Relaxed structures: P42/mnm Ti2N(111) on R-3c GaF3(10-14)

2 cells of Ti2N(111) on 2 of GaF3(10-14), with [1-10] along [20-2-1]; the film is strained by +4.6% and +1.8% in the plane and −1.5% along its normal. The learned potential PET-MAD placed the film on the substrate, for up to three pairs of terminations. DFT then relaxed up to 6 Å on each side of the interface, with the rest of the substrate held and the rest of the film rigid, and the same atoms of each slab alone.

The interface (84 F, 28 Ga, 24 N and 48 Ti atoms), relaxed in r2SCAN+rVV10:
184
Lattice="0 7.1002 0 -9.6583 0 0 0 0 44.8" pbc="T T F"
F -8.774 5.488 6.633
F -3.945 5.488 6.633
F -5.747 1.962 6.668
F -0.917 1.962 6.668
Ga -4.881 1.603 8.121
Ga -0.052 1.603 8.121
Ga -9.604 5.149 8.112
Ga -4.775 5.149 8.112
F -8.992 3.361 8.219
F -4.162 3.361 8.219
F -5.481 6.912 8.218
F -0.652 6.912 8.218
F -8.123 1.047 8.958
F -3.294 1.047 8.958
F -6.359 4.604 8.958
F -1.53 4.604 8.958
F -5.763 1.953 9.741
F -0.934 1.953 9.741
F -8.719 5.499 9.729
F -3.89 5.499 9.729
Ga -7.271 1.333 10.655
Ga -2.442 1.333 10.655
F -7.891 3.12 10.679
F -3.062 3.12 10.679
Ga -7.218 4.882 10.655
Ga -2.388 4.882 10.655
F -6.599 6.668 10.681
F -1.77 6.668 10.681
F -8.796 0.761 11.585
F -3.967 0.761 11.585
F -5.687 4.313 11.579
F -0.858 4.313 11.579
F -6.365 1.643 12.298
F -1.536 1.643 12.298
F -8.122 5.193 12.298
F -3.293 5.193 12.298
Ga -4.829 1.063 13.24
Ga 0 1.063 13.24
F -9.001 2.838 13.24
F -4.172 2.838 13.24
Ga -4.829 4.613 13.24
Ga 0 4.613 13.24
F -5.487 6.388 13.24
F -0.657 6.388 13.24
F -8.122 0.483 14.182
F -3.293 0.483 14.182
F -6.365 4.033 14.182
F -1.536 4.033 14.182
F -5.708 1.377 14.887
F -0.879 1.377 14.887
F -8.78 4.927 14.887
F -3.95 4.927 14.887
Ga -7.244 0.797 15.829
Ga -2.415 0.797 15.829
F -7.901 2.572 15.829
F -3.072 2.572 15.829
Ga -7.244 4.347 15.829
Ga -2.415 4.347 15.829
F -6.586 6.122 15.829
F -1.757 6.122 15.829
F -8.78 0.217 16.771
F -3.95 0.217 16.771
F -5.708 3.767 16.771
F -0.879 3.767 16.771
F -6.365 1.111 17.476
F -1.536 1.111 17.476
F -8.122 4.661 17.476
F -3.293 4.661 17.476
Ga -4.829 0.531 18.418
Ga 0 0.531 18.418
F -9.001 2.306 18.418
F -4.172 2.306 18.418
Ga -4.829 4.081 18.418
Ga 0 4.081 18.418
F -5.487 5.856 18.418
F -0.657 5.856 18.418
F -1.552 3.5 19.326
F -6.32 3.523 19.419
F -3.316 7.043 19.395
F -8.164 0.045 19.46
F -5.718 0.911 20.018
F -8.737 4.4 20.021
F -3.974 4.437 20.048
F -0.912 0.833 20.06
Ga -2.472 3.802 20.93
Ga -2.409 0.239 21.044
F -3.082 2.03 21.01
Ga -7.17 3.934 21.041
F -1.706 5.554 21.018
F -6.601 5.709 20.979
Ga -7.196 0.384 21.072
F -7.811 2.171 21.137
F -0.869 3.151 21.829
F -3.863 6.814 22.064
F -5.739 3.661 22.227
F -8.665 7.037 22.169
F -8.283 4.318 22.514
F -6.133 0.682 22.56
F -3.175 4.156 22.595
F -1.523 0.546 22.694
Ga -0.207 3.866 23.338
Ga -4.746 0.11 23.831
Ga -9.581 0.415 23.822
Ga -4.702 4.047 23.885
F -4.635 2.099 24.008
F -0.22 5.53 24.036
F -1.651 3.271 24.423
F -8.951 2.974 24.651
F -6.788 4.284 24.675
F -6.883 6.854 24.678
F -2.203 5.671 25.257
F -6.816 2.016 25.469
Ti -0.944 2.093 26.041
Ti -5.872 5.594 25.952
Ti -3.108 0.032 26.338
Ti -7.926 0.456 26.276
N -3.001 2.03 26.284
Ti -7.862 3.626 26.317
Ti -3.08 4.096 26.274
Ti -5.028 2.057 26.389
N -8.105 5.58 26.377
Ti -0.455 5.653 26.486
N -4.16 5.586 27.236
N -8.905 2.041 27.291
Ti -3.015 2.061 28.341
Ti -0.339 0.628 28.431
N -5.187 2.055 28.443
Ti -0.341 3.482 28.408
Ti -5.186 4.167 28.38
Ti -7.849 5.621 28.359
Ti -5.177 7.043 28.392
N -0.384 5.607 28.481
Ti -7.316 2.042 28.685
Ti -2.515 5.601 28.664
N -1.349 2.064 29.597
N -6.171 5.605 29.593
Ti -5.079 2.059 30.49
Ti -0.265 5.611 30.507
Ti -2.411 0.622 30.717
N -7.223 2.061 30.697
Ti -2.4 3.495 30.73
Ti -7.235 4.173 30.717
N -2.401 5.61 30.697
Ti -7.231 7.045 30.72
Ti -9.373 2.051 30.902
Ti -4.544 5.601 30.902
N -3.438 2.058 31.821
N -8.267 5.608 31.821
Ti -7.163 2.067 32.743
Ti -2.333 5.617 32.743
Ti -4.481 0.622 32.943
N -9.303 2.057 32.948
Ti -9.31 4.172 32.943
N -4.473 5.607 32.948
Ti -4.465 3.494 32.95
Ti -9.294 7.044 32.95
Ti -1.787 2.051 33.152
Ti -6.616 5.601 33.152
N -5.514 2.059 34.05
N -0.685 5.609 34.05
Ti -9.217 2.06 34.94
Ti -4.388 5.61 34.94
Ti -6.527 0.616 35.206
N -1.689 2.053 35.23
Ti -6.52 3.494 35.214
Ti -1.698 4.167 35.206
N -6.518 5.604 35.23
Ti -1.691 7.044 35.214
Ti -3.872 2.053 35.373
Ti -8.701 5.603 35.373
N -7.595 2.054 36.325
N -2.766 5.604 36.325
Ti -8.682 0.62 37.329
Ti -1.7 2.06 37.274
Ti -8.676 3.484 37.339
Ti -3.853 4.17 37.329
Ti -6.53 5.61 37.274
Ti -3.847 7.034 37.339
Ti -5.847 2.046 37.473
N -3.846 2.052 37.548
N -8.675 5.602 37.548
Ti -1.018 5.596 37.473
N -9.649 2.051 38.204
N -4.82 5.601 38.204

The strained slab of P42/mnm Ti2N(111) alone (24 N and 48 Ti atoms), relaxed in r2SCAN+rVV10:
72
Lattice="0 7.1002 0 -9.6583 0 0 0 0 25.6" pbc="T T F"
N -3.029 2.114 6.733
N -7.858 5.664 6.733
Ti -0.961 2.118 6.801
Ti -5.791 5.668 6.801
Ti -3.115 0.065 6.988
Ti -7.948 0.613 6.985
Ti -7.944 3.615 6.988
Ti -3.119 4.163 6.985
Ti -5.131 2.109 7.132
Ti -0.302 5.659 7.132
N -8.934 2.114 7.969
N -4.105 5.664 7.969
Ti -2.962 2.116 8.921
Ti -7.791 5.666 8.921
Ti -5.13 0.001 9.095
Ti -0.306 0.674 9.089
N -5.161 2.113 9.119
Ti -0.301 3.552 9.095
Ti -5.135 4.224 9.089
N -0.332 5.663 9.119
Ti -7.296 2.11 9.295
Ti -2.467 5.66 9.295
N -1.345 2.112 10.261
N -6.174 5.662 10.261
Ti -5.071 2.117 11.154
Ti -0.242 5.667 11.154
Ti -2.39 0.678 11.365
N -7.202 2.112 11.354
Ti -2.382 3.547 11.371
Ti -7.219 4.228 11.365
N -2.373 5.663 11.354
Ti -7.212 7.097 11.371
Ti -9.348 2.105 11.551
Ti -4.519 5.655 11.551
N -3.413 2.112 12.469
N -8.242 5.662 12.469
Ti -7.138 2.121 13.392
Ti -2.308 5.671 13.392
Ti -4.456 0.676 13.591
N -9.278 2.111 13.597
Ti -4.44 3.548 13.598
Ti -9.285 4.226 13.591
N -4.449 5.661 13.597
Ti -9.269 7.098 13.598
Ti -1.762 2.105 13.801
Ti -6.591 5.655 13.801
N -5.489 2.113 14.698
N -0.66 5.663 14.698
Ti -9.192 2.114 15.588
Ti -4.363 5.664 15.588
Ti -6.503 0.67 15.854
N -1.664 2.107 15.878
Ti -6.495 3.548 15.863
Ti -1.673 4.22 15.854
N -6.493 5.657 15.878
Ti -1.666 7.098 15.863
Ti -3.847 2.107 16.021
Ti -8.676 5.657 16.021
N -7.57 2.108 16.974
N -2.741 5.658 16.974
Ti -1.675 2.114 17.922
Ti -6.505 5.664 17.922
Ti -8.657 0.674 17.977
Ti -8.651 3.537 17.987
Ti -3.828 4.224 17.977
Ti -3.822 7.088 17.987
Ti -5.822 2.1 18.122
Ti -0.993 5.65 18.122
N -3.821 2.106 18.196
N -8.65 5.656 18.196
N -9.624 2.105 18.853
N -4.795 5.655 18.853

The interface (84 F, 28 Ga, 24 N and 48 Ti atoms), relaxed in r2SCAN+rVV10:
184
Lattice="0 7.1002 0 -9.6583 0 0 0 0 44.8" pbc="T T F"
F -5.747 1.962 6.895
F -0.917 1.962 6.895
F -8.774 5.488 6.861
F -3.945 5.488 6.861
Ga -4.881 1.603 8.349
Ga -0.052 1.603 8.349
Ga -9.604 5.149 8.339
Ga -4.775 5.149 8.339
F -8.992 3.361 8.447
F -4.162 3.361 8.447
F -5.481 6.912 8.445
F -0.652 6.912 8.445
F -8.123 1.047 9.185
F -3.294 1.047 9.185
F -6.359 4.604 9.186
F -1.53 4.604 9.186
F -5.763 1.953 9.968
F -0.934 1.953 9.968
F -8.719 5.499 9.956
F -3.89 5.499 9.956
Ga -7.271 1.333 10.883
Ga -2.442 1.333 10.883
F -7.891 3.12 10.906
F -3.062 3.12 10.906
Ga -7.218 4.882 10.883
Ga -2.388 4.882 10.883
F -6.599 6.668 10.909
F -1.77 6.668 10.909
F -8.796 0.761 11.812
F -3.967 0.761 11.812
F -5.687 4.313 11.807
F -0.858 4.313 11.807
F -6.365 1.643 12.526
F -1.536 1.643 12.526
F -8.122 5.193 12.526
F -3.293 5.193 12.526
Ga -4.829 1.063 13.468
Ga 0 1.063 13.468
F -9.001 2.838 13.468
F -4.172 2.838 13.468
Ga -4.829 4.613 13.468
Ga 0 4.613 13.468
F -5.487 6.388 13.468
F -0.657 6.388 13.468
F -8.122 0.483 14.41
F -3.293 0.483 14.41
F -6.365 4.033 14.41
F -1.536 4.033 14.41
F -5.708 1.377 15.115
F -0.879 1.377 15.115
F -8.78 4.927 15.115
F -3.95 4.927 15.115
Ga -7.244 0.797 16.057
Ga -2.415 0.797 16.057
F -7.901 2.572 16.057
F -3.072 2.572 16.057
Ga -7.244 4.347 16.057
Ga -2.415 4.347 16.057
F -6.586 6.122 16.057
F -1.757 6.122 16.057
F -8.78 0.217 16.999
F -3.95 0.217 16.999
F -5.708 3.767 16.999
F -0.879 3.767 16.999
F -6.365 1.111 17.704
F -1.536 1.111 17.704
F -8.122 4.661 17.704
F -3.293 4.661 17.704
Ga -4.829 0.531 18.646
Ga 0 0.531 18.646
F -9.001 2.306 18.646
F -4.172 2.306 18.646
Ga -4.829 4.081 18.646
Ga 0 4.081 18.646
F -5.487 5.856 18.646
F -0.657 5.856 18.646
F -8.077 0.004 19.546
F -6.334 3.525 19.643
F -1.491 3.511 19.623
F -3.326 7.005 19.58
F -0.917 0.791 20.284
F -5.649 0.866 20.311
F -8.755 4.388 20.296
F -3.938 4.387 20.27
F -3.026 2.022 21.088
Ga -2.512 0.229 21.224
Ga -7.198 0.315 21.186
Ga -2.412 3.812 21.23
F -1.76 5.602 21.192
F -7.878 2.069 21.273
Ga -7.228 3.856 21.283
F -6.59 5.636 21.25
F -8.806 6.808 21.993
F -3.98 6.585 22.249
F -0.909 3.256 22.288
F -5.774 3.384 22.327
F -3.26 4.163 22.821
F -6.461 0.593 22.903
F -1.679 0.601 22.891
F -8.168 4.167 22.923
F -4.094 1.665 23.285
Ga -0.051 0.015 23.533
F -0.803 5.457 23.68
Ga -4.885 0.057 23.838
F -9.299 1.759 23.907
Ga -0.034 3.686 23.896
Ga -4.641 3.387 23.962
F -5.842 5.58 24.381
F -8.4 6.641 24.743
F -2.219 2.808 25.149
F -7.246 1.969 25.485
F -2.531 5.492 25.539
N -4.643 0.314 25.685
N -9.484 3.843 25.735
Ti -3.593 3.862 26.425
Ti -8.424 0.536 26.529
N -0.849 0.348 26.584
Ti -5.746 5.929 26.6
Ti -5.597 1.751 26.733
Ti -0.979 2.417 26.68
Ti -0.777 5.318 26.736
Ti -3.008 0.169 26.819
Ti -7.812 3.664 26.835
N -5.682 3.87 26.753
N -6.724 0.299 27.709
N -1.927 3.884 27.746
Ti -0.801 0.309 28.705
Ti -5.646 3.88 28.739
Ti -2.983 2.392 28.834
Ti -7.814 5.957 28.796
N -2.958 0.274 28.865
Ti -7.75 1.711 28.931
N -7.792 3.828 28.874
Ti -2.918 5.264 28.918
Ti -5.089 0.242 29.078
Ti -0.262 3.803 29.096
N -8.806 0.26 30.016
N -3.973 3.819 30.015
Ti -2.868 0.298 30.925
Ti -7.702 3.847 30.934
N -5.017 0.271 31.132
Ti -0.179 1.707 31.134
Ti -5.024 2.385 31.126
N -0.188 3.821 31.132
Ti -5.008 5.257 31.134
Ti -0.195 5.936 31.126
Ti -7.16 0.265 31.336
Ti -2.331 3.815 31.336
N -1.224 0.272 32.255
N -6.053 3.822 32.255
Ti -4.949 0.28 33.177
Ti -0.12 3.83 33.177
N -7.089 0.271 33.382
Ti -2.251 1.707 33.384
Ti -7.096 2.385 33.376
N -2.26 3.821 33.382
Ti -7.08 5.257 33.384
Ti -2.267 5.936 33.376
Ti -9.239 0.267 33.591
Ti -4.41 3.817 33.591
N -3.3 0.273 34.476
N -8.129 3.823 34.476
Ti -7.007 0.279 35.426
Ti -2.178 3.829 35.426
N -9.126 0.268 35.634
Ti -4.32 1.699 35.631
Ti -9.159 2.388 35.62
N -4.297 3.818 35.634
Ti -9.149 5.249 35.631
Ti -4.33 5.938 35.62
Ti -1.65 0.26 35.786
Ti -6.479 3.81 35.786
N -5.372 0.264 36.76
N -0.542 3.814 36.76
Ti -9.136 0.273 37.628
Ti -4.307 3.823 37.628
Ti -6.341 1.772 37.748
Ti -1.534 2.302 37.734
Ti -1.512 5.322 37.748
Ti -6.363 5.852 37.734
Ti -3.657 0.25 37.93
Ti -8.486 3.8 37.93
N -1.583 0.262 37.988
N -6.412 3.812 37.988

The strained slab of P42/mnm Ti2N(111) alone (24 N and 48 Ti atoms), relaxed in r2SCAN+rVV10:
72
Lattice="0 7.1002 0 -9.6583 0 0 0 0 25.6" pbc="T T F"
N -4.733 0.265 6.859
N -9.562 3.815 6.859
Ti -8.489 0.269 7.44
N -0.855 0.267 7.399
N -5.684 3.817 7.399
Ti -3.66 3.82 7.44
Ti -5.763 1.718 7.613
Ti -0.94 2.365 7.609
Ti -0.934 5.268 7.613
Ti -5.769 5.915 7.609
Ti -3.001 0.263 7.666
Ti -7.83 3.813 7.666
N -6.8 0.266 8.636
N -1.971 3.816 8.636
Ti -0.83 0.269 9.572
Ti -5.659 3.819 9.572
N -3.021 0.266 9.719
Ti -7.824 1.717 9.746
Ti -3.001 2.364 9.74
N -7.851 3.816 9.719
Ti -2.995 5.267 9.746
Ti -7.83 5.914 9.74
Ti -5.171 0.26 10.007
Ti -0.342 3.81 10.007
N -8.861 0.264 10.904
N -4.031 3.814 10.904
Ti -2.925 0.271 11.806
Ti -7.754 3.821 11.806
N -5.083 0.263 12.005
Ti -0.245 1.7 12.007
Ti -5.09 2.378 11.999
N -0.254 3.813 12.005
Ti -5.074 5.25 12.007
Ti -0.261 5.928 11.999
Ti -7.225 0.257 12.209
Ti -2.396 3.807 12.209
N -1.29 0.264 13.128
N -6.119 3.814 13.128
Ti -5.014 0.273 14.05
Ti -0.185 3.823 14.05
Ti -7.162 2.378 14.249
Ti -2.333 5.928 14.249
N -7.155 0.263 14.255
Ti -2.317 1.7 14.257
N -2.325 3.813 14.255
Ti -7.146 5.25 14.257
Ti -9.304 0.26 14.464
Ti -4.475 3.81 14.464
N -3.366 0.265 15.348
N -8.195 3.815 15.348
Ti -7.073 0.272 16.299
Ti -2.243 3.822 16.299
N -9.192 0.26 16.507
Ti -4.386 1.692 16.504
Ti -9.225 2.381 16.493
N -4.363 3.81 16.507
Ti -9.215 5.242 16.504
Ti -4.396 5.931 16.493
Ti -1.716 0.253 16.659
Ti -6.545 3.803 16.659
N -5.437 0.257 17.632
N -0.608 3.807 17.632
Ti -9.201 0.266 18.501
Ti -4.372 3.816 18.501
Ti -6.407 1.765 18.621
Ti -1.599 2.294 18.607
Ti -1.577 5.315 18.621
Ti -6.428 5.844 18.607
Ti -3.723 0.243 18.803
Ti -8.552 3.793 18.803
N -1.649 0.255 18.861
N -6.478 3.805 18.861
